Relaxed point defects in TiSi2Cu6S9 (Imm2)

Each is one defect in a periodic cell, named by the atoms that it adds and removes. Nearby atoms may have rearranged, and its site needn't be the most stable one. Unless it was free, the lattice is the bulk crystal's, which may come from another functional.

Cu in place of one Si atom (Cu19S27Si5Ti3, charge -2, atomic moments summing to 0.9 μB), loosely relaxed in r2SCAN:
54
Lattice="10.9145 0 0 5.4573 -5.5997 -7.848 5.4573 5.5997 -7.848" pbc="T T T"
Ti 21.754 0.044 -15.625
Si 16.379 -1.787 -13.186
Cu 9.13 -1.923 -12.98
Cu 12.753 -1.935 -12.965
Cu 9.117 1.902 -13.006
Cu 12.714 1.868 -12.99
S 16.358 0.028 -11.867
S 9.08 -0.005 -11.792
S 12.701 -0.02 -11.73
Cu 14.52 3.642 -10.458
Cu 7.33 3.711 -10.464
Cu 7.298 0.016 -10.415
Cu 14.564 -0.009 -10.412
Ti 10.873 0.06 -10.419
Cu 7.29 -3.719 -10.345
Cu 14.598 -3.731 -10.344
S 10.921 -1.984 -9.201
S 7.23 -1.809 -9.055
S 7.231 1.879 -9.068
S 10.933 1.904 -9.115
S 14.599 -1.824 -9.037
S 14.586 1.843 -9.044
Si 16.382 -1.771 -7.904
Si 16.379 1.838 -7.939
Cu 12.767 -5.581 -7.846
Cu 9.076 5.586 -7.83
Cu 9.135 -1.924 -7.748
Cu 12.716 -1.88 -7.734
Cu 12.707 1.829 -7.716
Cu 9.138 1.86 -7.748
S 5.471 -3.498 -6.569
S 5.452 0.048 -6.595
S 5.468 3.557 -6.58
S 9.135 -3.771 -6.456
S 12.69 -3.753 -6.464
S 9.124 -0.026 -6.523
S 9.139 3.764 -6.459
S 12.692 3.77 -6.469
S 12.652 -0.018 -6.408
Si 10.913 -3.778 -5.347
Cu 7.345 -0.057 -5.154
Cu 3.626 -0.064 -5.144
Ti 10.84 0.026 -5.105
S 10.913 -2.086 -3.965
S 3.679 -1.873 -3.889
S 7.253 -1.884 -3.914
S 10.933 2.138 -3.934
S 3.704 1.844 -3.807
S 7.224 1.836 -3.799
Cu 5.486 -1.801 -2.575
Si 5.466 1.81 -2.616
S 9.108 -0.062 -1.349
S 1.73 -0.019 -1.255
S 5.44 0.128 -1.317

Ti in place of one S atom (Cu18S26Si6Ti4, charge +2), loosely relaxed in r2SCAN:
54
Lattice="10.9145 0 0 5.4573 -5.5997 -7.848 5.4573 5.5997 -7.848" pbc="T T T"
Cu 18.185 0.007 -15.671
Si 16.365 -1.76 -13.178
Cu 9.154 -1.819 -13.067
Cu 12.736 -1.824 -13.034
Cu 9.171 1.786 -13.015
Cu 12.736 1.794 -12.986
S 16.373 0.029 -11.836
S 9.069 -0.029 -11.727
S 12.654 -0.023 -11.669
Ti 10.828 0.025 -10.38
Cu 14.539 -0.001 -10.406
Cu 7.29 3.707 -10.409
Cu 14.598 3.721 -10.436
Cu 7.301 -0.026 -10.328
S 10.919 -2.086 -9.215
S 10.925 2.106 -9.17
S 7.251 -1.908 -9.082
S 14.601 -1.85 -9.063
S 7.253 1.875 -9.059
S 14.582 1.865 -9.05
Ti 16.357 -5.554 -7.89
Cu 9.112 -1.962 -7.781
Cu 12.729 -1.973 -7.778
Si 5.6 -1.809 -7.762
Si 5.598 1.832 -7.762
Cu 9.122 5.586 -7.84
Cu 9.135 1.882 -7.739
Cu 12.7 1.941 -7.743
Ti 14.785 0.016 -7.58
S 5.495 -3.626 -6.554
S 9.161 -0.046 -6.585
S 5.481 3.69 -6.613
S 12.66 -0.001 -6.489
S 9.14 3.784 -6.466
S 12.687 3.804 -6.452
S 9.136 -3.782 -6.449
S 12.698 -3.772 -6.426
Si 10.909 -3.797 -5.329
Ti 10.777 0.041 -5.063
Cu 7.775 -0.022 -4.865
Cu 14.042 -0.025 -4.698
S 10.931 -2.06 -3.969
S 3.715 -1.948 -3.853
S 7.235 -1.916 -3.859
S 3.726 1.932 -3.922
S 7.225 1.907 -3.914
S 10.93 2.14 -3.943
Si 5.477 -1.797 -2.704
Si 5.475 1.814 -2.741
Cu 1.857 1.843 -2.621
Cu 9.105 1.817 -2.627
S 5.446 0.028 -1.431
S 1.813 0.001 -1.319
S 9.053 -0.008 -1.337

Ti in place of one S atom (Cu18S26Si6Ti4, charge +4), loosely relaxed in r2SCAN:
54
Lattice="10.9145 0 0 5.4573 -5.5997 -7.848 5.4573 5.5997 -7.848" pbc="T T T"
Ti 10.841 0.027 -15.592
Si 16.36 -1.8 -13.167
Cu 12.52 1.473 -13.092
Si 16.428 1.711 -13.126
Cu 12.662 -1.934 -12.95
Cu 9.026 1.921 -12.92
S 9.081 -0.028 -11.827
S 16.369 -0.008 -11.812
S 12.658 -0.092 -11.586
Cu 7.269 -3.658 -10.351
Cu 7.362 -0.048 -10.423
Ti 10.776 0.025 -10.351
Cu 14.589 -0.032 -10.393
Cu 14.626 -3.696 -10.311
Cu 7.425 3.708 -10.182
Cu 15.035 3.729 -10.033
S 10.936 2.101 -9.249
S 10.854 -2.06 -9.134
S 7.196 1.796 -9.063
S 7.229 -1.811 -9.01
S 14.572 -1.816 -9.028
S 14.533 1.81 -9.045
Si 16.352 -1.781 -7.909
Si 16.322 1.821 -7.926
Cu 9.029 5.396 -7.933
Cu 12.712 -1.932 -7.753
Cu 9.113 1.948 -7.818
Cu 12.657 5.555 -7.818
Cu 9.095 -1.915 -7.684
Cu 12.632 1.831 -7.732
S 5.324 0.03 -6.593
S 5.427 3.539 -6.581
S 12.667 -3.785 -6.468
S 5.373 -3.476 -6.519
S 12.632 -0.045 -6.491
S 12.659 3.74 -6.475
S 9.044 -0.04 -6.404
S 9.091 3.756 -6.412
S 9.057 -3.707 -6.304
Cu 7.133 0.492 -5.373
Cu 3.598 3.66 -5.15
Cu 14.418 -0.04 -5.109
Ti 10.947 0.124 -5.054
Ti 8.579 -1.801 -4.861
S 10.863 -2.064 -4
S 10.912 2.166 -3.891
S 3.721 -1.838 -3.788
S 3.645 1.846 -3.829
S 7.219 1.882 -3.698
Si 5.747 -1.818 -2.943
Si 5.389 1.797 -2.628
S 5.416 -0.015 -1.422
S 9.034 0.029 -1.273
S 1.692 0.058 -1.268

Ti in place of one S atom (Cu18S26Si6Ti4, charge -2), loosely relaxed in r2SCAN:
54
Lattice="10.9145 0 0 5.4573 -5.5997 -7.848 5.4573 5.5997 -7.848" pbc="T T T"
Ti 10.884 -0.002 -15.621
Cu 14.473 0.046 -15.569
Cu 9.159 1.867 -12.995
Cu 12.691 1.9 -12.691
S 9.003 -0.034 -11.858
S 16.363 -0.015 -11.884
S 12.819 -0.18 -11.789
Ti 10.925 0.672 -10.865
Si 10.778 -3.408 -10.368
Cu 7.272 -0.05 -10.428
Cu 14.604 -0.009 -10.391
Cu 7.628 3.628 -10.361
Cu 7.218 -3.747 -10.33
Cu 14.518 -3.665 -10.327
S 10.817 -1.602 -9.252
S 7.207 1.797 -9.077
S 14.531 1.883 -9.106
S 7.179 -1.839 -9.048
S 14.521 -1.806 -9.005
S 10.882 1.936 -9.001
Si 16.319 1.783 -7.991
Si 16.324 -1.766 -7.893
Cu 12.672 -5.526 -7.775
Cu 9.083 -1.865 -7.71
Cu 12.588 -1.756 -7.726
Cu 9.044 1.787 -7.739
Cu 12.7 1.761 -7.712
S 5.511 -3.51 -6.594
S 5.405 0.04 -6.632
S 5.412 3.495 -6.63
S 12.682 -3.676 -6.473
S 9.14 3.74 -6.507
S 12.641 3.75 -6.511
S 9.022 -0.017 -6.429
S 9.085 -3.691 -6.339
S 12.588 0.017 -6.261
Si 10.939 -3.787 -5.309
Cu 7.243 3.607 -5.289
Si 10.895 3.777 -5.345
Cu 14.528 3.677 -5.213
Cu 3.647 -0.031 -5.093
Ti 10.721 -0.07 -4.979
Cu 7.867 -1.217 -4.884
S 11.108 -2.181 -3.88
S 3.951 -1.882 -3.863
S 10.865 2.113 -3.918
S 3.638 1.923 -3.787
S 7.087 1.935 -3.754
Si 6.156 -2.296 -3.275
Cu 9.063 -1.996 -2.846
Ti 7.191 -0.198 -2.688
S 1.768 -0.071 -1.278
S 9.076 -0.073 -1.31
S 5.341 0.425 -1.267

Ti in place of one S atom (Cu18S26Si6Ti4, charge -4), loosely relaxed in r2SCAN:
54
Lattice="10.9145 0 0 5.4573 -5.5997 -7.848 5.4573 5.5997 -7.848" pbc="T T T"
Cu 9.66 1.322 -13.493
Cu 12.192 1.343 -13.473
Cu 12.748 -1.824 -13.053
Cu 9.104 -1.804 -13.035
S 16.363 0.031 -11.946
S 8.886 0.039 -11.766
S 12.893 0.009 -11.732
Ti 10.888 0.065 -10.711
Si 10.901 -3.519 -10.46
Cu 7.323 3.562 -10.488
Cu 14.579 3.559 -10.49
Cu 14.739 -0.055 -10.354
Cu 18.049 -0.006 -10.359
Cu 14.631 -3.725 -10.273
Cu 7.199 -3.73 -10.158
Si 10.937 3.79 -10.173
S 10.915 -1.772 -9.171
S 10.937 1.612 -9.089
S 7.158 -1.787 -9.019
S 14.645 -1.833 -9.022
S 14.624 1.827 -8.997
S 7.205 1.852 -8.987
Ti 16.356 -5.239 -7.911
Si 16.382 -2.746 -7.888
Cu 9.092 -5.546 -7.822
Cu 12.82 -5.51 -7.826
Cu 9.048 -1.91 -7.793
Cu 12.799 -1.872 -7.755
Si 5.458 1.955 -7.803
Cu 9.134 1.767 -7.696
Cu 12.739 1.793 -7.681
S 5.449 3.755 -6.595
S 9.167 3.755 -6.536
S 12.66 3.776 -6.544
S 9.037 -3.719 -6.429
S 12.775 -3.708 -6.431
S 9.065 -0.069 -6.4
S 5.437 0.305 -6.401
S 12.697 -0.033 -6.338
Ti 5.44 -2.031 -5.573
Si 10.912 -3.775 -5.454
Si 10.919 3.807 -5.362
Ti 10.856 0.037 -5.065
Cu 3.665 0.119 -4.984
Cu 7.246 0.099 -5.012
S 10.94 -2.117 -3.998
S 10.931 2.153 -3.94
S 7.117 -1.88 -3.835
S 3.811 -1.838 -3.807
S 7.221 2.002 -3.767
S 3.64 2.023 -3.735
S 9.077 -0.118 -1.415
S 5.463 0.354 -1.357
S 1.822 -0.138 -1.345

Ti in place of one S atom (Cu18S26Si6Ti4, charge +1, atomic moments summing to 0.8 μB), loosely relaxed in r2SCAN:
54
Lattice="10.9145 0 0 5.4573 -5.5997 -7.848 5.4573 5.5997 -7.848" pbc="T T T"
Cu 18.182 0.006 -15.661
Cu 9.151 -1.82 -13.074
Si 16.369 -1.782 -13.147
Cu 12.744 -1.814 -13.03
Cu 9.177 1.803 -13.032
Cu 12.764 1.788 -12.978
S 16.393 0.027 -11.83
S 9.085 -0.02 -11.737
S 12.663 -0.02 -11.644
Ti 10.827 0.024 -10.356
Cu 14.568 -0.004 -10.401
Cu 7.275 3.717 -10.435
Cu 14.537 3.724 -10.43
Cu 7.322 -0.022 -10.324
S 10.917 -2.089 -9.202
S 10.924 2.111 -9.162
S 7.268 -1.925 -9.09
S 14.644 -1.859 -9.058
S 7.263 1.897 -9.067
S 14.632 1.866 -9.049
Ti 16.345 -5.545 -7.9
Cu 9.129 -1.954 -7.765
Cu 12.749 -1.988 -7.804
Si 5.632 -1.799 -7.758
Si 5.622 1.821 -7.756
Cu 12.729 1.939 -7.773
Cu 9.117 5.577 -7.83
Cu 9.145 1.869 -7.735
Ti 14.803 0.008 -7.585
S 5.519 -3.626 -6.553
S 9.074 -0.043 -6.57
S 5.492 3.693 -6.614
S 12.729 -0.009 -6.535
S 9.152 3.776 -6.456
S 12.679 3.79 -6.452
S 9.156 -3.789 -6.448
S 12.693 -3.77 -6.428
Si 10.916 -3.776 -5.3
Ti 10.826 0.046 -5.129
Cu 7.649 -0.006 -4.908
Cu 14.021 -0.027 -4.684
S 10.891 -2.067 -3.948
S 3.714 -1.947 -3.851
S 7.207 -1.902 -3.874
S 3.719 1.932 -3.919
S 7.196 1.911 -3.916
S 10.897 2.137 -3.92
Si 5.472 -1.798 -2.7
Si 5.462 1.821 -2.732
Cu 1.844 1.819 -2.63
Cu 9.05 1.833 -2.618
S 5.438 0.029 -1.429
S 1.808 -0.009 -1.313
S 9.039 -0.002 -1.343

Ti in place of one S atom (Cu18S26Si6Ti4, charge +3, atomic moments summing to 0.7 μB), loosely relaxed in r2SCAN:
54
Lattice="10.9145 0 0 5.4573 -5.5997 -7.848 5.4573 5.5997 -7.848" pbc="T T T"
Ti 10.869 -0.005 -15.589
Si 16.368 -1.798 -13.166
Cu 12.507 1.405 -13.127
Si 16.398 1.75 -13.105
Cu 12.689 -1.949 -12.959
Cu 9.015 1.92 -12.919
S 9.089 -0.03 -11.82
S 16.369 -0.018 -11.809
S 12.667 -0.114 -11.58
Cu 7.371 -0.046 -10.42
Cu 14.598 -0.014 -10.376
Cu 7.267 -3.681 -10.349
Cu 14.637 -3.686 -10.322
Ti 10.786 0.023 -10.346
Cu 7.448 3.694 -10.191
Cu 14.971 3.753 -10.058
S 10.926 2.107 -9.254
S 10.856 -2.06 -9.134
S 7.204 1.791 -9.057
S 7.231 -1.828 -9.028
S 14.58 -1.822 -9.021
S 14.539 1.826 -9.04
Si 16.363 -1.791 -7.915
Si 16.33 1.818 -7.936
Cu 9.059 5.434 -7.906
Cu 12.624 1.849 -7.752
Cu 9.119 1.954 -7.817
Cu 12.65 5.572 -7.809
Cu 9.09 -1.92 -7.694
Cu 12.707 -1.91 -7.743
S 5.316 0.028 -6.6
S 5.433 3.515 -6.567
S 12.643 -3.767 -6.46
S 5.361 -3.494 -6.531
S 12.622 -0.018 -6.492
S 12.666 3.744 -6.484
S 9.069 -0.017 -6.43
S 9.107 3.762 -6.415
S 9.062 -3.713 -6.298
Cu 7.142 0.563 -5.444
Cu 3.597 3.657 -5.152
Cu 14.408 -0.041 -5.101
Ti 10.913 0.074 -5.075
Ti 8.406 -1.781 -4.783
S 10.897 -2.067 -3.956
S 10.922 2.141 -3.909
S 3.727 -1.842 -3.787
S 3.65 1.844 -3.823
S 7.223 1.865 -3.702
Si 5.765 -1.821 -2.947
Si 5.399 1.8 -2.627
S 5.423 -0.015 -1.424
S 1.72 0.041 -1.258
S 9.05 0.051 -1.243

Ti in place of one S atom (Cu18S26Si6Ti4, charge -3, atomic moments summing to 0.7 μB), loosely relaxed in r2SCAN:
54
Lattice="10.9145 0 0 5.4573 -5.5997 -7.848 5.4573 5.5997 -7.848" pbc="T T T"
Cu 9.703 1.295 -13.45
Cu 12.183 1.328 -13.391
Cu 12.741 -1.835 -13.051
Cu 9.144 -1.792 -13.011
S 16.353 0.023 -11.931
S 8.898 0.041 -11.74
S 12.883 -0.022 -11.701
Ti 10.881 0.041 -10.663
Si 10.913 -3.552 -10.455
Cu 7.304 3.556 -10.498
Cu 14.554 3.557 -10.492
Cu 18.041 0.001 -10.36
Cu 14.727 -0.03 -10.344
Cu 7.202 -3.745 -10.172
Cu 14.64 -3.733 -10.246
Si 10.923 3.786 -10.233
S 10.91 -1.807 -9.161
S 10.939 1.644 -9.104
S 7.189 -1.79 -9.037
S 14.623 -1.825 -9.019
S 14.61 1.84 -8.992
S 7.212 1.852 -8.994
Ti 16.355 -5.213 -7.968
Si 16.385 -2.681 -7.974
Cu 9.093 -5.555 -7.824
Cu 12.824 -5.537 -7.813
Cu 9.058 -1.903 -7.769
Si 5.461 1.983 -7.824
Cu 12.777 -1.865 -7.743
Cu 9.137 1.781 -7.703
Cu 12.731 1.797 -7.681
S 5.456 3.793 -6.622
S 9.162 3.755 -6.529
S 12.684 3.765 -6.515
S 9.036 -3.728 -6.433
S 12.737 -3.716 -6.445
S 9.076 -0.057 -6.41
S 5.449 0.343 -6.394
S 12.686 -0.03 -6.333
Ti 5.445 -1.984 -5.601
Si 10.897 -3.795 -5.423
Si 10.922 3.805 -5.368
Ti 10.852 0.041 -5.061
Cu 3.668 0.124 -4.986
Cu 7.264 0.109 -5.016
S 10.914 -2.12 -4.008
S 7.128 -1.888 -3.867
S 10.931 2.157 -3.94
S 3.778 -1.851 -3.845
S 7.238 1.995 -3.756
S 3.652 2.02 -3.732
S 1.829 -0.148 -1.355
S 9.074 -0.133 -1.41
S 5.473 0.309 -1.355

Ti in place of one Cu atom (Cu17S27Si6Ti4, charge +3), loosely relaxed in r2SCAN:
54
Lattice="10.9145 0 0 5.4573 -5.5997 -7.848 5.4573 5.5997 -7.848" pbc="T T T"
Cu 18.21 -0.023 -15.66
Ti 21.559 0.041 -15.505
Si 16.463 -1.775 -13.106
Si 16.493 1.809 -13.076
Cu 9.161 -1.897 -13.001
Cu 12.692 -1.883 -12.982
Cu 9.174 1.857 -12.988
Cu 12.686 1.853 -12.97
S 9.103 -0.017 -11.761
S 16.376 0.015 -11.798
S 12.669 -0.007 -11.689
Cu 7.316 -3.721 -10.379
Cu 7.34 0.001 -10.377
Ti 10.855 0.025 -10.377
Cu 14.548 -0.022 -10.402
Cu 14.562 3.629 -10.384
Cu 14.598 -3.722 -10.337
Cu 7.311 3.726 -10.346
S 10.931 -2.063 -9.195
S 10.939 2.094 -9.156
S 7.223 -1.845 -9.072
S 14.579 -1.839 -9.055
S 7.23 1.865 -9.054
S 14.568 1.823 -9.045
Si 16.363 -1.77 -7.94
Si 16.358 1.809 -7.946
Ti 8.978 -5.519 -7.804
Cu 9.108 -1.966 -7.788
Cu 9.126 1.861 -7.752
Cu 12.737 -1.897 -7.733
Cu 12.719 1.835 -7.706
S 5.475 -3.478 -6.558
S 5.445 0.026 -6.623
S 9.112 -0.047 -6.574
S 5.457 3.549 -6.595
S 12.717 -3.764 -6.455
S 12.71 3.755 -6.455
S 9.166 -3.726 -6.364
S 12.66 -0.029 -6.445
S 9.158 3.779 -6.446
Cu 3.648 -0.032 -5.204
Cu 7.32 -0.02 -5.233
Ti 10.854 0.03 -5.159
S 10.942 -2.063 -3.934
S 7.247 -1.828 -3.854
S 3.692 1.837 -3.861
S 7.277 1.828 -3.858
S 10.92 2.112 -3.934
S 3.676 -1.841 -3.838
Si 5.486 1.897 -2.767
Si 5.468 -1.877 -2.736
S 5.469 0.016 -1.416
S 9.068 -0.046 -1.358
S 1.62 0.006 -1.252

Ti in place of one Cu atom (Cu17S27Si6Ti4, charge +2, atomic moments summing to 0.8 μB), loosely relaxed in r2SCAN:
54
Lattice="10.9145 0 0 5.4573 -5.5997 -7.848 5.4573 5.5997 -7.848" pbc="T T T"
Cu 18.2 -0.02 -15.657
Ti 21.573 0.04 -15.541
Si 16.447 -1.779 -13.118
Si 16.479 1.816 -13.088
Cu 9.157 -1.899 -13
Cu 12.689 -1.881 -12.965
Cu 9.184 1.853 -12.991
Cu 12.685 1.848 -12.948
S 9.114 -0.018 -11.761
S 16.39 0.016 -11.799
S 12.662 -0.012 -11.675
Cu 7.308 -3.701 -10.391
Cu 7.35 -0.002 -10.383
Ti 10.857 0.029 -10.359
Cu 14.557 -0.028 -10.411
Cu 14.57 3.632 -10.385
Cu 7.316 3.707 -10.351
Cu 14.597 -3.723 -10.349
S 10.928 -2.071 -9.192
S 10.935 2.111 -9.157
S 7.234 -1.842 -9.062
S 14.589 -1.841 -9.054
S 14.575 1.82 -9.048
S 7.238 1.857 -9.044
Si 16.372 -1.775 -7.936
Si 16.364 1.815 -7.943
Ti 8.94 -5.528 -7.839
Cu 9.114 -1.98 -7.766
Cu 12.739 -1.896 -7.738
Cu 12.717 1.84 -7.714
Cu 9.132 1.878 -7.734
S 5.488 -3.487 -6.561
S 5.446 0.026 -6.618
S 9.121 -0.044 -6.576
S 5.462 3.554 -6.594
S 12.719 -3.761 -6.451
S 12.709 3.756 -6.454
S 12.659 -0.024 -6.446
S 9.15 3.764 -6.393
S 9.164 -3.728 -6.329
Cu 3.644 -0.032 -5.197
Cu 7.328 -0.014 -5.238
Ti 10.855 0.031 -5.153
S 10.949 -2.063 -3.934
S 7.255 -1.83 -3.861
S 3.694 1.84 -3.857
S 7.266 1.833 -3.86
S 10.923 2.115 -3.935
S 3.688 -1.846 -3.836
Si 5.489 1.877 -2.759
Si 5.484 -1.855 -2.737
S 5.47 0.021 -1.439
S 9.044 -0.042 -1.36
S 1.549 0.008 -1.324

Si in place of one S atom (Cu18S26Si7Ti3, charge -2), loosely relaxed in r2SCAN:
54
Lattice="10.9145 0 0 5.4573 -5.5997 -7.848 5.4573 5.5997 -7.848" pbc="T T T"
Cu 14.563 -0.025 -15.657
Cu 18.213 -0.015 -15.66
Ti 21.776 0.031 -15.647
Si 16.375 -1.787 -13.158
Cu 9.149 -1.914 -13.002
Cu 12.698 -1.878 -12.982
Cu 9.157 1.875 -12.987
Cu 12.699 1.864 -12.965
S 9.104 -0.015 -11.764
S 16.365 0.029 -11.847
S 12.666 -0.001 -11.663
Cu 7.247 -3.755 -10.363
Cu 14.629 -3.743 -10.381
Cu 7.326 -0.006 -10.375
Ti 10.849 0.045 -10.362
Cu 14.565 -0.024 -10.37
Cu 7.261 3.701 -10.381
Cu 14.593 3.652 -10.373
S 10.919 -2.053 -9.204
S 10.93 2.13 -9.168
S 7.217 -1.884 -9.105
S 14.615 -1.886 -9.075
S 7.223 1.883 -9.086
S 14.617 1.851 -9.057
Si 5.476 -1.717 -7.869
Si 5.481 1.714 -7.856
Cu 9.091 -1.943 -7.808
Cu 12.756 -1.901 -7.781
Cu 9.117 1.877 -7.778
Cu 12.743 1.858 -7.757
S 5.476 -3.572 -6.581
S 9.113 -0.03 -6.605
S 5.467 3.614 -6.612
S 12.683 -3.752 -6.455
S 12.644 -0.014 -6.489
S 12.685 3.764 -6.451
S 9.129 -3.764 -6.447
Si 5.474 0.002 -6.386
S 9.132 3.763 -6.436
Si 10.914 -3.771 -5.322
Cu 7.404 -0.008 -5.186
Ti 10.823 0.032 -5.176
Cu 14.489 -0.016 -5.195
S 10.908 -2.06 -3.978
S 10.932 2.107 -3.962
S 3.66 -1.842 -3.814
S 7.248 -1.844 -3.811
S 3.659 1.855 -3.813
S 7.245 1.874 -3.808
Si 5.456 -1.789 -2.72
Si 5.456 1.837 -2.726
S 5.442 0.033 -1.405
S 1.765 -0.019 -1.257
S 9.09 -0.033 -1.33

Si in place of one S atom (Cu18S26Si7Ti3, charge -1, atomic moments summing to 0.6 μB), loosely relaxed in r2SCAN:
54
Lattice="10.9145 0 0 5.4573 -5.5997 -7.848 5.4573 5.5997 -7.848" pbc="T T T"
Cu 14.559 -0.024 -15.656
Cu 18.212 -0.014 -15.664
Si 16.38 -1.785 -13.166
Cu 9.159 -1.902 -13.026
Cu 12.706 -1.866 -12.993
Cu 9.164 1.871 -12.992
Cu 12.701 1.858 -12.972
S 16.368 0.027 -11.851
S 9.108 -0.018 -11.776
S 12.671 -0.002 -11.669
Cu 7.24 -3.769 -10.385
Cu 14.606 -3.732 -10.38
Cu 7.331 -0.011 -10.389
Ti 10.85 0.041 -10.371
Cu 14.567 -0.028 -10.389
Cu 14.593 3.65 -10.376
Cu 7.248 3.708 -10.387
S 10.922 -2.046 -9.183
S 10.934 2.116 -9.154
S 7.239 -1.892 -9.121
S 14.62 -1.87 -9.068
S 14.617 1.84 -9.06
S 7.253 1.881 -9.096
Si 5.503 -1.768 -7.897
Si 5.501 1.77 -7.899
Ti 16.311 -5.577 -7.822
Cu 9.097 -1.939 -7.787
Cu 12.764 -1.918 -7.766
Cu 9.136 1.865 -7.753
Cu 12.748 1.861 -7.75
S 5.481 -3.581 -6.588
S 9.036 -0.034 -6.564
S 5.478 3.62 -6.624
S 12.676 -0.018 -6.483
S 12.69 3.766 -6.456
S 9.129 -3.769 -6.444
S 12.69 -3.762 -6.449
Si 5.451 0.005 -6.427
S 9.134 3.766 -6.437
Si 10.916 -3.772 -5.325
Ti 10.829 0.036 -5.191
Cu 3.597 -0.007 -5.135
Cu 7.349 0.01 -5.085
S 10.907 -2.044 -3.989
S 10.921 2.1 -3.965
S 3.664 -1.858 -3.808
S 7.228 -1.865 -3.805
S 3.667 1.879 -3.821
S 7.223 1.899 -3.809
Si 5.446 -1.797 -2.693
Si 5.441 1.848 -2.698
S 5.437 0.035 -1.4
S 1.766 -0.019 -1.263
S 9.078 -0.031 -1.344

Si in place of one Cu atom (Cu17S27Si7Ti3, charge +3), loosely relaxed in r2SCAN:
54
Lattice="10.9145 0 0 5.4573 -5.5997 -7.848 5.4573 5.5997 -7.848" pbc="T T T"
Ti 21.737 0.021 -15.615
Si 16.392 -1.777 -13.192
Cu 12.715 -1.891 -12.993
Cu 12.699 1.878 -12.951
Cu 9.133 1.875 -12.946
S 16.342 0.06 -11.879
S 9.106 -0.047 -11.812
S 12.671 -0.013 -11.7
Cu 7.336 -0.009 -10.451
Cu 7.254 -3.768 -10.382
Cu 14.602 -3.73 -10.353
Cu 14.559 0.022 -10.428
Ti 10.841 0.111 -10.424
Cu 14.585 3.656 -10.366
Cu 7.266 3.682 -10.33
S 10.924 2.114 -9.16
S 10.832 -2.023 -9.102
S 14.647 -1.816 -9.082
S 7.235 1.808 -9.06
S 7.3 -1.87 -9.012
S 14.578 1.834 -9.048
Si 16.366 1.836 -7.949
Si 9.08 -1.941 -7.752
Si 16.327 -1.79 -7.817
Cu 9.061 5.544 -7.826
Cu 12.788 5.573 -7.838
Cu 12.778 -1.876 -7.747
Cu 9.133 1.844 -7.736
Cu 12.712 1.879 -7.729
S 9.093 -0.138 -6.593
S 5.447 0.036 -6.591
S 5.465 3.538 -6.595
S 12.731 -3.753 -6.49
S 9.118 -3.716 -6.5
S 5.465 -3.501 -6.525
S 12.668 0.002 -6.464
S 12.701 3.775 -6.469
S 9.126 3.747 -6.444
Si 11.029 -3.733 -5.304
Cu 3.637 -0.035 -5.178
Cu 7.28 -0.018 -5.167
Cu 3.675 3.668 -5.182
Ti 10.953 0.06 -5.09
S 10.923 -2.039 -3.963
S 10.916 2.148 -3.932
S 3.659 -1.839 -3.812
S 7.237 -1.836 -3.816
S 3.653 1.844 -3.847
S 7.219 1.875 -3.802
Si 5.45 -1.803 -2.699
Si 5.421 1.715 -2.744
S 5.439 0.007 -1.371
S 9.107 -0.028 -1.344
S 1.721 -0.011 -1.234

Si in place of one Cu atom (Cu17S27Si7Ti3, charge +2, atomic moments summing to 0.8 μB), loosely relaxed in r2SCAN:
54
Lattice="10.9145 0 0 5.4573 -5.5997 -7.848 5.4573 5.5997 -7.848" pbc="T T T"
Ti 21.744 0.017 -15.627
Cu 12.722 -1.89 -12.999
Cu 9.13 1.877 -12.953
Cu 12.688 1.885 -12.952
S 16.335 0.033 -11.892
S 9.114 -0.043 -11.808
S 12.664 -0.008 -11.703
Cu 7.322 -0.015 -10.466
Cu 7.257 -3.747 -10.392
Cu 14.601 -3.729 -10.359
Cu 14.559 0.018 -10.432
Ti 10.844 0.12 -10.416
Cu 14.542 3.644 -10.344
Cu 7.277 3.68 -10.329
S 10.934 2.124 -9.172
S 10.827 -2.007 -9.108
S 14.644 -1.819 -9.076
S 7.225 1.803 -9.066
S 7.295 -1.87 -9.016
S 14.57 1.819 -9.038
Si 16.361 1.826 -7.953
Cu 12.766 -1.874 -7.751
Si 16.327 -1.778 -7.819
Cu 9.143 1.859 -7.778
Cu 9.065 5.548 -7.832
Cu 12.794 5.575 -7.842
Si 9.079 -1.905 -7.706
Cu 12.695 1.88 -7.729
S 9.135 -0.087 -6.565
S 5.457 0.039 -6.586
S 5.463 3.536 -6.596
S 12.722 -3.758 -6.491
S 9.124 -3.728 -6.484
S 5.459 -3.504 -6.537
S 12.711 0.011 -6.494
S 9.125 3.745 -6.46
S 12.684 3.773 -6.476
Si 11.028 -3.737 -5.284
Si 10.92 3.789 -5.333
Cu 3.635 -0.029 -5.18
Cu 7.297 -0.005 -5.166
Cu 3.658 3.673 -5.19
Ti 11.004 -0.001 -5.052
S 10.897 -2.13 -3.901
S 10.921 2.152 -3.931
S 3.66 -1.833 -3.816
S 7.23 -1.825 -3.82
S 3.661 1.848 -3.849
S 7.218 1.883 -3.798
Si 5.444 -1.794 -2.707
Si 5.418 1.732 -2.736
S 5.443 0.013 -1.374
S 9.111 -0.029 -1.351
S 1.722 -0.007 -1.252
